Relaxed point defects in LaY3O6 (Ia-3)

Each is one defect in a periodic cell, named by the atoms that it adds and removes. Nearby atoms may have rearranged, and its site needn't be the most stable one. Unless it was free, the lattice is the bulk crystal's, which may come from another functional.

One interstitial Fe atom (FeLa8O48Y24, charge +4, atomic moments summing to 2 μB), loosely relaxed in r2SCAN:
81
Lattice="0 0 -10.8015 0 10.8015 0 10.8015 0 0" pbc="T T T"
Y 2.706 3.028 -10.798
La 0.031 5.379 -10.777
O 3.831 1.451 -9.67
O 6.972 4.034 -9.717
O 1.584 6.819 -9.629
O 9.642 1.582 -9.381
O 1.137 3.819 -9.362
O 4.195 9.22 -9.418
O 8.92 9.289 -9.415
O 6.779 7.329 -9.263
O 6.783 1.216 -9.206
O 3.988 4.321 -9.239
O 1.393 9.746 -9.235
O 9.301 6.797 -8.869
Y 5.347 2.74 -8.411
Y 0.27 8.107 -8.342
Y 3.005 0.063 -8.114
Y 8.356 0.241 -8.106
Y 7.857 5.174 -8.073
Y 2.405 5.35 -8.066
Fe 8.107 8.107 -8.091
Y 0.063 2.673 -7.773
Y 5.142 8.109 -7.839
O 6.911 9.421 -7.307
O 9.43 4.198 -6.976
O 1.421 1.094 -6.943
O 4.017 6.47 -6.948
O 9.434 8.885 -6.919
O 4.273 1.595 -6.82
O 6.568 3.832 -6.802
O 7.289 6.926 -6.765
O 1.216 6.994 -6.764
O 3.827 9.397 -6.55
O 9.241 1.382 -6.462
O 1.576 3.963 -6.509
La 5.38 0.037 -5.404
Y 2.706 2.387 -5.384
La 0.015 5.397 -5.379
La 5.424 5.384 -5.359
La 0.035 10.79 -5.367
Y 8.129 3.003 -5.339
Y 2.735 7.787 -5.327
Y 8.111 8.351 -5.156
O 6.956 1.424 -4.302
O 3.866 4.002 -4.289
O 1.591 9.377 -4.255
O 9.214 6.782 -4.184
O 1.102 1.543 -3.985
O 9.688 3.831 -3.95
O 4.317 6.961 -3.971
O 6.478 9.245 -4.009
O 3.998 1.109 -3.851
O 6.839 4.273 -3.802
O 1.444 6.527 -3.813
O 9.391 9.645 -3.824
Y 5.4 2.708 -3.01
Y 0.052 8.084 -2.99
Y 2.385 0.013 -2.689
Y 7.787 0.068 -2.724
Y 8.425 5.347 -2.657
Y 3.026 5.403 -2.691
Y 0.012 2.708 -2.371
Y 5.356 8.132 -2.392
O 9.374 1.144 -1.579
O 6.82 6.573 -1.558
O 3.966 9.69 -1.568
O 1.412 4.309 -1.529
O 6.524 1.583 -1.431
O 4.307 3.872 -1.396
O 9.733 6.971 -1.371
O 1.091 9.255 -1.41
O 6.997 9.434 -1.198
O 1.543 1.414 -1.09
O 9.257 3.992 -1.077
O 3.819 6.84 -1.123
Y 8.1 7.866 -0.225
Y 2.673 8.431 -0.054
La 5.394 0.02 -0.002
La 10.789 0.032 -0.02
Y 8.081 2.413 -0.042
La 5.375 5.423 -0.015

One interstitial Fe atom (FeLa8O48Y24, atomic moments summing to 2 μB), loosely relaxed in r2SCAN:
81
Lattice="0 0 -10.8015 0 10.8015 0 10.8015 0 0" pbc="T T T"
Y 2.69 3.004 -10.799
La 5.388 10.793 -10.8
O 3.812 1.414 -9.677
O 6.945 3.993 -9.688
O 1.585 6.786 -9.687
O 9.19 9.378 -9.699
O 9.602 1.685 -9.457
O 1.12 3.825 -9.394
O 6.511 6.979 -9.39
O 4.262 9.206 -9.377
O 9.344 6.48 -9.255
O 6.786 1.149 -9.244
O 3.97 4.264 -9.231
O 1.401 9.625 -9.235
Y 5.382 2.704 -8.422
Y 0.01 7.974 -8.423
Y 8.393 0.041 -8.128
Y 2.391 5.375 -8.099
Y 7.759 5.398 -8.107
Y 3.075 10.766 -8.073
Y 10.744 2.738 -7.824
Y 5.414 8.097 -7.782
Fe 0.426 10.509 -7.757
O 1.394 1.159 -6.983
O 9.36 4.306 -6.978
O 3.972 6.539 -6.992
O 6.85 9.673 -6.982
O 9.757 9.33 -6.874
O 4.275 1.566 -6.821
O 6.497 3.835 -6.826
O 1.119 6.911 -6.824
O 9.186 1.462 -6.547
O 1.576 3.96 -6.543
O 6.986 6.834 -6.533
O 3.886 9.37 -6.509
La 5.426 0.008 -5.396
Y 2.717 2.4 -5.401
Y 8.073 3.036 -5.409
La 0.012 5.366 -5.38
La 5.386 5.433 -5.401
Y 2.651 7.837 -5.424
Y 8.129 8.433 -5.427
La 10.713 0.109 -5.197
O 6.991 1.425 -4.272
O 3.816 3.992 -4.287
O 9.225 6.814 -4.302
O 1.56 9.415 -4.225
O 9.655 3.803 -3.987
O 4.232 7.004 -4.003
O 6.535 9.201 -4.007
O 1.191 1.662 -3.936
O 3.998 1.126 -3.818
O 6.802 4.287 -3.828
O 1.41 6.536 -3.824
O 9.336 9.619 -3.776
Y 5.392 2.71 -3.023
Y 10.799 8.086 -3.003
Y 2.402 0.014 -2.674
Y 3.002 5.406 -2.714
Y 8.395 5.418 -2.723
Y 7.753 10.794 -2.693
Y 10.791 2.722 -2.378
Y 5.385 8.1 -2.41
O 9.359 1.137 -1.628
O 1.411 4.278 -1.59
O 6.795 6.528 -1.597
O 3.974 9.667 -1.579
O 6.49 1.565 -1.437
O 4.258 3.819 -1.428
O 9.657 6.974 -1.428
O 1.116 9.219 -1.406
O 9.196 4 -1.158
O 1.556 1.416 -1.108
O 3.8 6.827 -1.15
O 6.956 9.373 -1.142
La 10.737 0.004 -0.037
Y 8.049 2.425 -0.041
La 5.369 5.412 -0.009
La 10.788 5.382 -0.021
Y 8.085 7.782 -0.008
Y 2.687 8.404 -0.01

One interstitial Fe atom (FeLa8O48Y24, charge -2, atomic moments summing to 1.6 μB), loosely relaxed in r2SCAN:
81
Lattice="0 0 -10.8015 0 10.8015 0 10.8015 0 0" pbc="T T T"
La 10.79 0.071 -10.788
Y 2.658 2.944 -10.739
O 4.013 1.472 -9.775
O 6.957 4.018 -9.703
O 1.614 6.809 -9.723
O 9.156 9.381 -9.727
O 9.53 1.724 -9.454
O 1.119 3.91 -9.391
O 6.539 6.971 -9.406
O 4.32 9.182 -9.419
O 1.412 9.545 -9.421
O 6.831 1.126 -9.234
O 3.982 4.278 -9.219
O 9.382 6.527 -9.244
Y 5.442 2.717 -8.454
Y 0.001 8.163 -8.379
Fe 1.053 0.069 -8.16
Y 8.489 0.017 -8.128
Y 2.387 5.426 -8.124
Y 7.797 5.415 -8.124
Y 3.311 10.789 -8.125
Y 10.783 2.707 -7.877
Y 5.456 8.102 -7.787
O 9.369 4.312 -6.986
O 3.99 6.55 -7.016
O 6.832 9.701 -7.007
O 1.128 6.952 -6.852
O 1.374 1.332 -6.849
O 4.298 1.622 -6.833
O 6.534 3.845 -6.835
O 9.537 9.091 -6.785
O 9.15 1.442 -6.516
O 1.619 4.055 -6.52
O 6.963 6.806 -6.542
O 4.009 9.35 -6.469
Y 2.679 7.867 -5.485
La 10.794 10.755 -5.476
La 5.475 0.055 -5.412
Y 2.68 2.419 -5.397
Y 8.111 3.042 -5.418
La 0.008 5.415 -5.427
La 5.36 5.401 -5.43
Y 8.065 8.389 -5.384
O 7.001 1.464 -4.252
O 3.817 4.001 -4.262
O 9.209 6.81 -4.281
O 1.584 9.393 -4.27
O 1.138 1.59 -3.989
O 9.671 3.843 -3.998
O 4.259 6.999 -4.026
O 6.507 9.255 -3.989
O 3.998 1.154 -3.839
O 6.795 4.302 -3.828
O 1.416 6.546 -3.84
O 9.364 9.646 -3.82
Y 5.384 2.721 -3.009
Y 0.008 8.122 -3.028
Y 2.389 0.016 -2.728
Y 7.814 0.017 -2.724
Y 2.993 5.407 -2.719
Y 8.404 5.417 -2.721
Y 0.012 2.713 -2.424
Y 5.388 8.107 -2.43
O 9.36 1.199 -1.631
O 1.413 4.283 -1.599
O 6.794 6.526 -1.606
O 4.003 9.684 -1.613
O 6.51 1.575 -1.452
O 1.146 9.237 -1.477
O 4.252 3.82 -1.411
O 9.669 6.996 -1.448
O 1.583 1.437 -1.199
O 9.213 4.031 -1.159
O 3.815 6.826 -1.186
O 7.01 9.366 -1.193
Y 8.068 2.448 -0.061
Y 2.688 8.422 -0.06
La 0.015 5.435 -0.022
La 5.35 5.422 -0.013
Y 8.111 7.785 -0.02
La 5.476 10.777 -0.03

One interstitial Fe atom (FeLa8O48Y24, charge -4, atomic moments summing to 3 μB), loosely relaxed in r2SCAN:
81
Lattice="0 0 -10.8015 0 10.8015 0 10.8015 0 0" pbc="T T T"
La 10.772 5.419 -10.768
Y 8.087 7.785 -10.797
La 5.446 10.764 -10.79
La 10.799 0.12 -10.741
Y 2.636 2.954 -10.715
O 3.963 1.448 -9.732
O 6.937 4.025 -9.704
O 1.595 6.801 -9.699
O 9.112 9.395 -9.745
O 9.495 1.825 -9.462
O 1.109 3.904 -9.368
O 6.504 6.973 -9.389
O 4.313 9.174 -9.4
O 1.484 9.565 -9.392
O 6.81 1.128 -9.229
O 3.968 4.269 -9.207
O 9.343 6.532 -9.225
Y 5.419 2.698 -8.435
Y 0.03 8.161 -8.328
Fe 0.755 0.007 -8.103
Y 3.152 0.027 -8.091
Y 8.476 0.004 -8.106
Y 2.362 5.41 -8.107
Y 7.798 5.398 -8.098
Y 0.031 2.647 -7.863
Y 5.419 8.114 -7.77
O 9.368 4.284 -6.961
O 3.972 6.547 -7.014
O 6.8 9.687 -6.98
O 1.474 1.245 -6.786
O 4.316 1.649 -6.797
O 6.526 3.839 -6.839
O 1.125 6.899 -6.818
O 9.48 8.997 -6.76
O 1.627 4 -6.586
O 9.113 1.417 -6.476
O 6.941 6.789 -6.528
O 3.945 9.36 -6.469
Y 2.641 7.856 -5.469
La 10.792 10.691 -5.477
La 5.424 0.051 -5.417
Y 8.093 3.025 -5.416
La 5.342 5.383 -5.429
Y 2.597 2.429 -5.292
La 0.07 5.299 -5.334
Y 8.045 8.346 -5.349
O 3.901 3.969 -4.255
O 6.966 1.446 -4.239
O 9.204 6.772 -4.243
O 1.571 9.358 -4.231
O 9.566 3.808 -3.964
O 4.238 6.977 -4.03
O 6.464 9.244 -3.973
O 1.078 1.446 -3.94
O 3.962 1.129 -3.795
O 6.765 4.297 -3.811
O 1.402 6.597 -3.803
O 9.326 9.607 -3.797
Y 5.371 2.699 -3.002
Y 10.781 8.11 -2.992
Y 2.92 5.321 -2.754
Y 7.804 0.01 -2.705
Y 8.373 5.4 -2.709
Y 2.346 10.785 -2.701
Y 0.065 2.75 -2.458
Y 5.344 8.088 -2.421
O 9.35 1.204 -1.635
O 6.758 6.518 -1.595
O 3.979 9.661 -1.582
O 1.414 4.29 -1.456
O 6.485 1.545 -1.438
O 4.241 3.791 -1.398
O 9.637 6.984 -1.416
O 1.112 9.225 -1.436
O 1.595 1.446 -1.183
O 9.198 4.043 -1.154
O 3.781 6.798 -1.185
O 6.971 9.354 -1.181
Y 8.057 2.454 -0.074
La 5.316 5.418 -0.005
Y 2.668 8.411 -0.034

One interstitial Fe atom (FeLa8O48Y24, charge -3, atomic moments summing to 0.5 μB), loosely relaxed in r2SCAN:
81
Lattice="0 0 -10.8015 0 10.8015 0 10.8015 0 0" pbc="T T T"
La 0.021 0.09 -10.748
Y 2.654 2.941 -10.733
O 4.004 1.467 -9.772
O 9.137 9.384 -9.753
O 6.954 4.022 -9.709
O 1.639 6.79 -9.734
O 1.437 9.537 -9.45
O 9.515 1.75 -9.446
O 1.13 3.921 -9.387
O 6.528 6.981 -9.408
O 4.312 9.19 -9.411
O 9.369 6.523 -9.253
O 6.835 1.13 -9.232
O 3.989 4.278 -9.219
Y 5.442 2.707 -8.456
Y 0.046 8.202 -8.366
Fe 0.942 0.04 -8.139
Y 3.207 0.005 -8.128
Y 8.533 0.014 -8.127
Y 2.394 5.424 -8.123
Y 7.798 5.412 -8.125
Y 0.037 2.664 -7.884
Y 5.448 8.122 -7.788
O 9.366 4.314 -6.987
O 3.995 6.555 -7.02
O 6.834 9.702 -7.011
O 1.134 6.934 -6.855
O 1.417 1.319 -6.81
O 4.299 1.632 -6.839
O 6.526 3.841 -6.834
O 9.508 9.065 -6.79
O 9.141 1.446 -6.491
O 1.634 4.059 -6.513
O 6.958 6.803 -6.543
O 4.003 9.364 -6.473
Y 2.671 7.881 -5.503
La 0.021 10.742 -5.51
La 5.478 0.067 -5.44
Y 2.68 2.414 -5.392
Y 8.117 3.044 -5.423
La 0.001 5.411 -5.436
La 5.36 5.401 -5.433
Y 8.057 8.393 -5.382
O 3.826 4.007 -4.253
O 9.203 6.803 -4.289
O 1.598 9.385 -4.258
O 6.996 1.471 -4.246
O 1.152 1.602 -3.967
O 9.674 3.842 -3.993
O 4.259 7.002 -4.036
O 6.491 9.265 -3.994
O 4.006 1.147 -3.84
O 6.793 4.306 -3.823
O 1.412 6.542 -3.845
O 9.352 9.628 -3.819
Y 5.383 2.714 -3.009
Y 0.007 8.128 -3.027
Y 2.389 0.017 -2.725
Y 7.819 0.014 -2.724
Y 2.99 5.412 -2.722
Y 8.413 5.419 -2.725
Y 0.013 2.704 -2.418
Y 5.388 8.113 -2.433
O 9.351 1.207 -1.632
O 1.412 4.289 -1.597
O 6.794 6.523 -1.615
O 4.011 9.689 -1.61
O 9.672 6.991 -1.452
O 1.156 9.227 -1.488
O 6.501 1.57 -1.448
O 4.255 3.824 -1.408
O 1.598 1.444 -1.199
O 9.205 4.036 -1.158
O 3.823 6.825 -1.197
O 6.998 9.36 -1.2
Y 8.071 2.439 -0.059
Y 2.685 8.424 -0.06
La 0.007 5.434 -0.01
La 5.352 5.426 -0.013
Y 8.118 7.786 -0.019
La 5.48 10.769 -0.006

One interstitial Fe atom (FeLa8O48Y24, charge -1, atomic moments summing to 1.2 μB), loosely relaxed in r2SCAN:
81
Lattice="0 0 -10.8015 0 10.8015 0 10.8015 0 0" pbc="T T T"
Y 2.697 2.984 -10.791
O 3.934 1.452 -9.74
O 6.97 4.007 -9.701
O 1.604 6.798 -9.714
O 9.196 9.386 -9.714
O 9.613 1.693 -9.44
O 1.147 3.881 -9.409
O 6.534 6.99 -9.407
O 4.28 9.215 -9.404
O 1.364 9.548 -9.365
O 9.378 6.51 -9.251
O 6.836 1.137 -9.242
O 3.997 4.283 -9.234
Y 5.43 2.713 -8.452
Y 10.8 8.067 -8.384
Fe 0.792 0.042 -8.141
Y 3.192 0.001 -8.118
Y 8.463 0.016 -8.125
Y 2.406 5.419 -8.124
Y 7.784 5.416 -8.123
Y 10.786 2.785 -7.858
Y 5.44 8.118 -7.794
O 9.369 4.328 -6.981
O 3.998 6.554 -7.012
O 6.837 9.698 -6.999
O 1.357 1.314 -6.904
O 4.273 1.607 -6.844
O 6.53 3.835 -6.839
O 1.143 6.946 -6.839
O 9.602 9.135 -6.808
O 9.193 1.444 -6.53
O 1.607 4.046 -6.533
O 6.971 6.822 -6.547
O 3.951 9.375 -6.501
Y 2.69 7.853 -5.464
La 5.452 0.045 -5.418
Y 2.689 2.42 -5.41
Y 8.111 3.033 -5.422
La 0.014 5.417 -5.403
La 5.384 5.408 -5.425
Y 8.084 8.406 -5.4
La 0.01 10.76 -5.412
O 6.999 1.453 -4.267
O 3.822 4.002 -4.28
O 9.215 6.82 -4.285
O 1.6 9.392 -4.261
O 1.142 1.594 -3.992
O 9.675 3.833 -4.001
O 4.265 7.002 -4.023
O 6.518 9.25 -3.995
O 4 1.155 -3.841
O 6.812 4.299 -3.833
O 1.427 6.548 -3.835
O 9.374 9.657 -3.816
Y 5.399 2.722 -3.024
Y 0.011 8.112 -3.027
Y 2.41 0.015 -2.724
Y 7.805 0.017 -2.723
Y 3.013 5.416 -2.724
Y 8.414 5.417 -2.722
Y 0.014 2.719 -2.422
Y 5.396 8.111 -2.424
O 9.372 1.181 -1.629
O 1.427 4.284 -1.609
O 6.811 6.536 -1.607
O 4.003 9.685 -1.602
O 1.145 9.231 -1.466
O 6.518 1.582 -1.447
O 4.268 3.829 -1.426
O 9.676 6.997 -1.443
O 1.6 1.44 -1.186
O 9.217 4.014 -1.161
O 3.82 6.833 -1.168
O 7.001 9.378 -1.179
La 0.006 0.054 -0.046
Y 8.088 2.426 -0.043
La 0.014 5.417 -0.038
La 5.382 5.422 -0.022
Y 8.115 7.797 -0.019
Y 2.687 8.419 -0.041
La 5.451 10.791 -0.022

One interstitial Fe atom (FeLa8O48Y24, charge +1, atomic moments summing to 2.9 μB), loosely relaxed in r2SCAN:
81
Lattice="0 0 -10.8015 0 10.8015 0 10.8015 0 0" pbc="T T T"
La 5.403 0 -10.8
La 0 5.398 -10.776
La 5.398 5.424 -10.799
O 3.828 1.432 -9.68
O 6.961 3.978 -9.704
O 1.598 6.818 -9.657
O 9.146 9.372 -9.597
O 9.659 1.596 -9.385
O 1.13 3.821 -9.371
O 6.602 7.053 -9.373
O 4.245 9.222 -9.397
O 6.806 1.157 -9.222
O 3.985 4.291 -9.229
O 1.422 9.703 -9.24
O 9.371 6.604 -9.147
Y 5.378 2.712 -8.421
Y 0.117 8.106 -8.397
Y 3.006 0.027 -8.112
Y 8.399 0.116 -8.094
Y 7.804 5.284 -8.106
Y 2.395 5.373 -8.089
Fe 8.1 8.101 -8.101
Y 0.022 2.688 -7.781
Y 5.284 8.096 -7.804
O 6.831 9.597 -7.055
O 1.416 1.11 -6.972
O 9.396 4.243 -6.979
O 3.978 6.499 -6.961
O 4.27 1.58 -6.83
O 6.542 3.805 -6.816
O 1.155 6.979 -6.805
O 9.599 9.147 -6.829
O 7.055 6.83 -6.604
O 9.241 1.422 -6.497
O 1.572 3.968 -6.521
O 3.804 9.385 -6.543
La 5.405 0.005 -5.427
Y 2.706 2.377 -5.396
Y 8.111 3.005 -5.375
La 5.426 5.404 -5.396
La 10.798 5.401 -5.402
Y 2.71 7.78 -5.378
La 0.002 10.774 -5.407
Y 8.095 8.399 -5.284
O 6.973 1.415 -4.288
O 3.836 3.987 -4.284
O 1.579 9.372 -4.268
O 9.222 6.807 -4.242
O 1.117 1.564 -3.986
O 9.682 3.824 -3.969
O 4.29 6.975 -3.986
O 6.498 9.242 -3.98
O 3.984 1.115 -3.835
O 6.831 4.266 -3.819
O 1.43 6.52 -3.827
O 9.384 9.661 -3.803
Y 5.393 2.703 -3.024
Y 0.024 8.089 -3.005
Y 2.377 0.004 -2.701
Y 7.779 0.023 -2.709
Y 3.024 5.396 -2.698
Y 8.422 5.377 -2.691
Y 0.006 2.696 -2.376
Y 5.376 8.113 -2.395
O 9.371 1.133 -1.581
O 1.416 4.283 -1.566
O 6.818 6.541 -1.597
O 3.97 9.682 -1.572
O 6.519 1.576 -1.43
O 4.282 3.835 -1.415
O 9.703 6.96 -1.421
O 1.109 9.228 -1.414
O 6.979 9.395 -1.158
O 1.564 1.414 -1.115
O 9.23 3.986 -1.11
O 3.821 6.83 -1.132
Y 8.106 7.803 -0.116
Y 8.09 2.395 -0.026
Y 2.694 3.024 -0.003
Y 2.689 8.422 -0.022
La 10.774 10.798 -0.004

One interstitial Fe atom (FeLa8O48Y24, charge +3, atomic moments summing to 4.8 μB), relaxed in r2SCAN:
81
Lattice="0 0 -10.8015 0 10.8015 0 10.8015 0 0" pbc="T T T"
La 0.007 5.385 -10.762
O 3.824 1.441 -9.683
O 6.957 4.01 -9.726
O 1.597 6.813 -9.643
O 8.962 9.343 -9.508
O 9.645 1.597 -9.389
O 1.14 3.815 -9.368
O 4.198 9.226 -9.418
O 6.692 7.226 -9.342
O 6.781 1.205 -9.227
O 3.986 4.31 -9.246
O 1.387 9.728 -9.243
O 9.342 6.69 -8.973
Y 5.344 2.725 -8.424
Y 0.233 8.089 -8.362
Y 2.996 0.049 -8.125
Y 8.359 0.238 -8.113
Y 7.844 5.162 -8.087
Y 2.404 5.351 -8.077
Fe 8.101 8.101 -8.101
Y 0.056 2.674 -7.778
Y 5.167 8.113 -7.84
O 6.859 9.511 -7.229
O 1.414 1.09 -6.954
O 9.421 4.195 -6.974
O 4.012 6.474 -6.959
O 9.51 8.975 -6.86
O 4.26 1.585 -6.833
O 6.556 3.803 -6.813
O 1.202 6.976 -6.784
O 7.239 6.859 -6.693
O 3.805 9.389 -6.557
O 9.245 1.39 -6.474
O 1.576 3.959 -6.518
La 5.394 0.017 -5.439
Y 2.7 2.378 -5.386
Y 8.126 2.997 -5.351
La 0.012 5.391 -5.388
La 5.442 5.394 -5.381
La 0.017 10.76 -5.391
Y 2.724 7.777 -5.349
Y 8.115 8.361 -5.166
O 6.956 1.414 -4.311
O 3.862 3.992 -4.3
O 1.589 9.367 -4.259
O 9.226 6.784 -4.193
O 1.102 1.539 -3.99
O 9.687 3.824 -3.959
O 4.307 6.959 -3.988
O 6.477 9.241 -4.009
O 3.989 1.101 -3.86
O 6.837 4.258 -3.814
O 1.442 6.518 -3.824
O 9.388 9.646 -3.802
Y 5.386 2.7 -3.024
Y 0.049 8.078 -2.997
Y 2.377 0.014 -2.698
Y 7.777 0.057 -2.727
Y 8.425 5.343 -2.674
Y 3.024 5.386 -2.701
Y 0.013 2.7 -2.377
Y 5.351 8.124 -2.403
O 9.366 1.142 -1.586
O 6.814 6.556 -1.597
O 3.959 9.684 -1.576
O 1.411 4.298 -1.541
O 6.515 1.577 -1.441
O 4.298 3.859 -1.411
O 9.725 6.961 -1.392
O 1.092 9.243 -1.412
O 6.976 9.418 -1.207
O 1.538 1.408 -1.099
O 9.246 3.987 -1.089
O 3.812 6.835 -1.14
Y 8.087 7.84 -0.235
Y 2.676 8.426 -0.051
La 5.389 0.011 -0.011
La 10.759 0.007 -0.018
Y 8.076 2.404 -0.049
Y 2.7 3.022 -0.013
La 5.382 5.439 -0.009
